KScSSe (P3m1)

KScSSe was modelled from LiScSSe (P3m1; itself a constructed crystal) by replacing Li by K.

PBEsol: plane-wave DFT (Quantum ESPRESSO), gave the structure
HSE06: hybrid DFT (VASP), relaxed for itself
PET-OMat-S: machine-learned potential, relaxed for itself
r2SCAN: meta-GGA DFT (GPAW), relaxed for itself

Computing times, on virtual CPUs of a shared Intel Xeon server
Method | k-points | One run
PBEsol (Quantum ESPRESSO) | 8×8×4 | 2.2 min on 1 CPU
r2SCAN (GPAW) | 8×8×4 | not given
mBEEF (VASP) | 8×8×4 | not given
DD-RSH-CAM (VASP) | 5×5×2 | not given
HSE06 (VASP) | 5×5×3 | not given
RPA@r2SCAN (VASP) | n/a | not given
PET-OMat-S | n/a | under 1 s on 1 CPU
One run is the wall time to compute the 4-atom cell from scratch, at fixed geometry with those k-points, plus any analysis of its bands, orbitals and charges, which differs between methods. One run of DD-RSH-CAM (VASP) leaves out the run for its permittivity. Semilocal runs correct the energies, forces and stresses of HSE06 (VASP) for a coarse k-mesh, and a single run's time leaves them out. The RPA's time for a cell covers about twenty starts of its program, on the primitive cell and several k-meshes, which count as one run.

A machine-learned potential finds that this structure, once disturbed, distorts and gains at least 78 meV per atom. The formation energy's elemental references include the S8 molecule. The HSE06 k-mesh is coarse, which can put its gap about 0.05 eV off.

Band gap (eV): PBEsol gives 1.68, HSE06 gives 2.80, r2SCAN gives 2.15
Formation energy (eV/atom): PBEsol gives −1.614, HSE06 gives −1.778, PET-OMat-S gives −1.585, r2SCAN gives −1.857
Volume per atom (Å³): PBEsol gives 25.92, HSE06 gives 26.87, PET-OMat-S gives 27.22, r2SCAN gives 26.76
Highest TO phonon at Γ (cm⁻¹): PBEsol gives 314, PET-OMat-S gives 305, r2SCAN gives 319

In PBEsol the gap is indirect; the valence edge is mainly Se p and S p; the conduction edge is mainly Sc d.

At 0 K, PBEsol finds it unstable against strain. The RPA's numerical error is about 5 meV per atom in a crystal with a clear gap and 15 in one without, or at times three times that, so it doesn't resolve smaller differences. In RPA@r2SCAN (VASP), at the PBEsol geometry and so with some strain energy, this crystal's formation energy from the elements is −1.842 eV/atom.

{"space_group": "P3m1 (No. 156)", "abc_angstrom": [3.889, 3.889, 7.918], "angles": [90, 90, 120], "sites": [["K", "1a", 0, 0, 0.9799], ["S", "1a", 0, 0, 0.6043], ["Sc", "1b", 0.3333, 0.6667, 0.447], ["Se", "1c", 0.6667, 0.3333, 0.2486]]}

K has 1 S at 2.97 and 3 Se at 3.09 Å; Sc has 3 S at 2.57 and 3 Se at 2.74 Å.